Relaxed structures: F-43m GaP(110) on I41/amd HfSiO4(110)

4 cells of GaP(110) on 3 of HfSiO4(110), with [001] along [1-1-1]; the film is strained by +4.5% and −5.0% in the plane and +0.1% along its normal. The learned potential PET-MAD placed the film on the substrate, for up to three pairs of terminations. DFT then relaxed up to 6 Å on each side of the interface, with the rest of the substrate held and the rest of the film rigid, and the same atoms of each slab alone.

The interface (40 Ga, 24 Hf, 96 O, 40 P and 24 Si atoms), relaxed in r2SCAN+rVV10:
224
Lattice="5.5123 0 0 -1.3502 15.0457 0 0 0 50.4" pbc="T T F"
O 4.168 1.078 6.518
O 4.587 3.926 6.503
O 1.88 6.093 6.518
O 2.3 8.941 6.503
O -0.407 11.109 6.518
O 0.012 13.956 6.503
Si 4.37 2.507 7.3
Si 2.082 7.522 7.3
Si -0.205 12.537 7.3
Hf 0.467 5.013 7.561
Hf 3.692 10.029 7.561
Hf 1.404 15.044 7.561
O 3.02 2.213 8.252
O 0.192 2.815 8.27
O 0.732 7.228 8.252
O 3.417 7.83 8.27
O 3.957 12.243 8.252
O 1.129 12.845 8.27
O 1.317 0.427 8.946
O 4.542 5.442 8.946
O 2.255 10.457 8.946
O 1.898 4.593 8.956
O -0.39 9.609 8.956
O 2.835 14.624 8.956
Si 5.511 0.001 9.801
Hf 1.612 2.509 9.768
Si 3.224 5.016 9.801
Hf -0.676 7.524 9.768
Si 0.936 10.031 9.801
Hf 2.549 12.539 9.768
O 5.381 1.361 10.657
O 3.36 3.653 10.652
O 3.093 6.377 10.657
O 1.073 8.668 10.652
O 0.806 11.392 10.657
O -1.215 13.683 10.652
O 2.62 1.363 11.245
O 0.606 3.651 11.248
O 0.333 6.379 11.245
O 3.83 8.666 11.248
O 3.558 11.394 11.245
O 1.543 13.681 11.248
Si 2.756 0 12.11
Hf 4.368 2.508 12.11
Si 0.469 5.015 12.11
Hf 2.081 7.523 12.11
Si 3.693 10.03 12.11
Hf -0.207 12.538 12.11
O 4.06 0.442 12.968
O 4.677 4.574 12.968
O 1.773 5.457 12.968
O 2.389 9.589 12.968
O -0.515 10.472 12.968
O 0.102 14.604 12.968
O 0.308 2.066 13.57
O 2.916 2.949 13.57
O 3.533 7.081 13.57
O 0.629 7.965 13.57
O 1.246 12.096 13.57
O 3.854 12.98 13.57
Hf 0 0 14.428
Si 1.612 2.508 14.428
Hf 3.225 5.015 14.428
Si -0.675 7.523 14.428
Hf 0.937 10.03 14.428
Si 2.55 12.538 14.428
O 1.752 1.138 15.286
O 1.473 3.877 15.286
O -0.536 6.153 15.286
O 4.698 8.893 15.286
O 2.689 11.168 15.286
O 2.41 13.908 15.286
O 4.508 1.138 15.889
O 4.229 3.877 15.889
O 2.22 6.153 15.889
O 1.942 8.893 15.889
O -0.067 11.168 15.889
O -0.346 13.908 15.889
Hf 2.756 0 16.747
Si 4.368 2.508 16.747
Hf 0.469 5.015 16.747
Si 2.081 7.523 16.747
Hf 3.693 10.03 16.747
Si -0.207 12.538 16.747
O 3.064 2.066 17.605
O 0.16 2.949 17.605
O 0.777 7.081 17.605
O 3.385 7.965 17.605
O 4.002 12.096 17.605
O 1.097 12.98 17.605
O 1.304 0.442 18.207
O 1.921 4.574 18.207
O 4.529 5.457 18.207
O -0.367 9.589 18.207
O 2.241 10.472 18.207
O 2.858 14.604 18.207
Si 0 0 19.065
Hf 1.612 2.508 19.065
Si 3.225 5.015 19.065
Hf -0.675 7.523 19.065
Si 0.937 10.03 19.065
Hf 2.55 12.538 19.065
O 5.358 1.351 19.937
O 3.363 3.647 19.932
O 3.096 6.401 19.906
O 0.787 11.412 19.898
O 4.278 13.665 19.903
O 1.085 8.689 19.954
O 0.615 3.637 20.535
O 0.335 6.361 20.517
O 3.829 8.69 20.542
O 1.523 13.703 20.506
O 2.586 1.364 20.577
O 3.503 11.432 20.558
Hf -0.18 12.527 21.266
Hf 4.359 2.486 21.446
Si 0.495 5.002 21.401
Hf 2.109 7.475 21.428
Si 3.638 10.044 21.387
Si 1.369 15.043 21.445
O 1.849 5.46 22.197
O -0.008 14.535 22.211
O 4.03 0.43 22.313
O 4.687 4.554 22.257
O 2.402 9.607 22.312
O -0.62 10.561 22.265
O 0.589 7.939 22.735
O 1.144 12.133 22.718
O 0.329 2.096 22.876
O 2.95 2.885 22.986
O 3.523 7.145 23.005
Hf 0.862 10.078 23.548
Hf 3.296 4.974 23.767
Si -0.578 7.492 23.802
Hf 0.016 0.002 23.88
Si 1.54 2.68 23.852
O 2.884 13.459 23.96
Si 1.419 12.809 24.216
O 1.566 4.156 24.501
O -0.372 6.064 24.516
O -0.344 8.884 24.681
O 0.149 13.737 24.709
O 1.338 1.472 24.941
O 1.137 11.385 24.988
P 4.184 3.65 26.17
P 3.576 11.189 26.282
P 3.181 15.039 26.361
P 3.405 7.333 26.461
Ga 0.242 1.91 26.591
Ga -0.422 5.724 26.582
Ga -0.831 13.178 26.551
Ga -0.82 9.236 26.677
Ga 2.863 3.798 28.171
Ga 2.203 11.252 28.169
Ga 3.184 0.022 28.311
P 1.191 5.532 28.293
P 0.886 9.323 28.299
P 0.672 13.096 28.308
P 1.677 1.849 28.374
Ga 2.353 7.499 28.473
Ga 0.232 1.912 30.242
P 4.147 3.69 30.187
Ga -0.128 5.615 30.244
Ga -0.461 9.439 30.231
P 3.471 11.218 30.198
Ga -0.764 13.145 30.207
P 3.205 14.984 30.222
P 3.853 7.455 30.263
Ga 3.156 0.001 32.146
P 1.594 1.816 32.146
Ga 2.819 3.762 32.146
P 1.257 5.577 32.146
Ga 2.481 7.524 32.146
P 0.919 9.339 32.146
Ga 2.144 11.285 32.146
P 0.582 13.1 32.146
Ga 0.231 1.882 34.069
P 4.182 3.697 34.069
Ga -0.106 5.643 34.069
P 3.844 7.458 34.069
Ga -0.444 9.404 34.069
P 3.506 11.219 34.069
Ga -0.781 13.166 34.069
P 3.169 14.981 34.069
Ga 3.156 0.001 35.992
P 1.594 1.816 35.992
Ga 2.819 3.762 35.992
P 1.257 5.577 35.992
Ga 2.481 7.524 35.992
P 0.919 9.339 35.992
Ga 2.144 11.285 35.992
P 0.582 13.1 35.992
Ga 0.231 1.882 37.914
P 4.182 3.697 37.914
Ga -0.106 5.643 37.914
P 3.844 7.458 37.914
Ga -0.444 9.404 37.914
P 3.506 11.219 37.914
Ga -0.781 13.166 37.914
P 3.169 14.981 37.914
Ga 3.143 0.003 39.812
P 1.572 1.815 39.85
Ga 2.805 3.765 39.812
P 1.234 5.576 39.85
Ga 2.467 7.526 39.812
P 0.896 9.338 39.85
Ga 2.13 11.287 39.812
P 0.559 13.099 39.85
P 4.178 3.685 41.742
P 3.841 7.446 41.742
P 3.503 11.208 41.742
P 3.166 14.969 41.742
Ga 0.233 1.865 41.829
Ga -0.104 5.627 41.829
Ga -0.442 9.388 41.829
Ga -0.779 13.15 41.829
Ga 2.426 3.748 43.267
Ga 2.089 7.509 43.267
Ga 1.751 11.271 43.267
Ga 1.414 15.032 43.267
P 1.44 1.784 43.88
P 1.102 5.545 43.88
P 0.765 9.306 43.88
P 0.427 13.068 43.88

The strained slab of F-43m GaP(110) alone (40 Ga and 40 P atoms), relaxed in r2SCAN+rVV10:
80
Lattice="5.5123 0 0 -1.3502 15.0457 0 0 0 30.72" pbc="T T F"
P 4.076 3.673 6.503
P 3.739 7.435 6.503
P 3.4 11.195 6.503
P 3.064 14.957 6.503
Ga -0.112 1.875 7.126
Ga -0.45 5.636 7.125
Ga -0.787 9.398 7.125
Ga -1.125 13.158 7.125
Ga 3.209 0.008 8.552
P 1.642 1.818 8.642
Ga 2.871 3.769 8.552
P 1.305 5.58 8.642
Ga 2.534 7.53 8.552
P 0.967 9.34 8.642
Ga 2.195 11.292 8.552
P 0.629 13.103 8.642
P 4.202 3.709 10.534
P 3.865 7.471 10.534
P 3.527 11.232 10.534
P 3.19 14.993 10.534
Ga 0.262 1.901 10.573
Ga -0.075 5.662 10.573
Ga -0.413 9.424 10.573
Ga -0.751 13.185 10.573
Ga 3.199 0.014 12.476
P 1.637 1.829 12.476
Ga 2.861 3.776 12.476
P 1.299 5.591 12.476
Ga 2.524 7.537 12.476
P 0.962 9.352 12.476
Ga 2.186 11.299 12.476
P 0.624 13.114 12.476
Ga 0.274 1.895 14.399
P 4.224 3.71 14.399
Ga -0.063 5.657 14.399
P 3.887 7.471 14.399
Ga -0.401 9.418 14.399
P 3.549 11.233 14.399
Ga -0.739 13.179 14.399
P 3.212 14.994 14.399
Ga 3.199 0.014 16.322
P 1.637 1.829 16.322
Ga 2.861 3.776 16.322
P 1.299 5.591 16.322
Ga 2.524 7.537 16.322
P 0.962 9.352 16.322
Ga 2.186 11.299 16.322
P 0.624 13.114 16.322
Ga 0.274 1.895 18.245
P 4.224 3.71 18.245
Ga -0.063 5.657 18.245
P 3.887 7.471 18.245
Ga -0.401 9.418 18.245
P 3.549 11.233 18.245
Ga -0.739 13.179 18.245
P 3.212 14.994 18.245
Ga 3.185 0.017 20.142
Ga 2.848 3.778 20.142
Ga 2.51 7.54 20.142
Ga 2.173 11.301 20.142
P 1.614 1.828 20.18
P 1.277 5.59 20.18
P 0.939 9.351 20.18
P 0.602 13.113 20.18
P 4.221 3.699 22.072
P 3.884 7.46 22.072
P 3.546 11.221 22.072
P 3.209 14.983 22.072
Ga 0.276 1.879 22.16
Ga -0.062 5.64 22.16
Ga -0.399 9.402 22.16
Ga -0.737 13.163 22.16
Ga 2.807 0 23.598
Ga 2.469 3.761 23.598
Ga 2.132 7.523 23.598
Ga 1.794 11.284 23.598
P 1.483 1.797 24.21
P 1.145 5.559 24.21
P 0.807 9.32 24.21
P 0.47 13.081 24.21
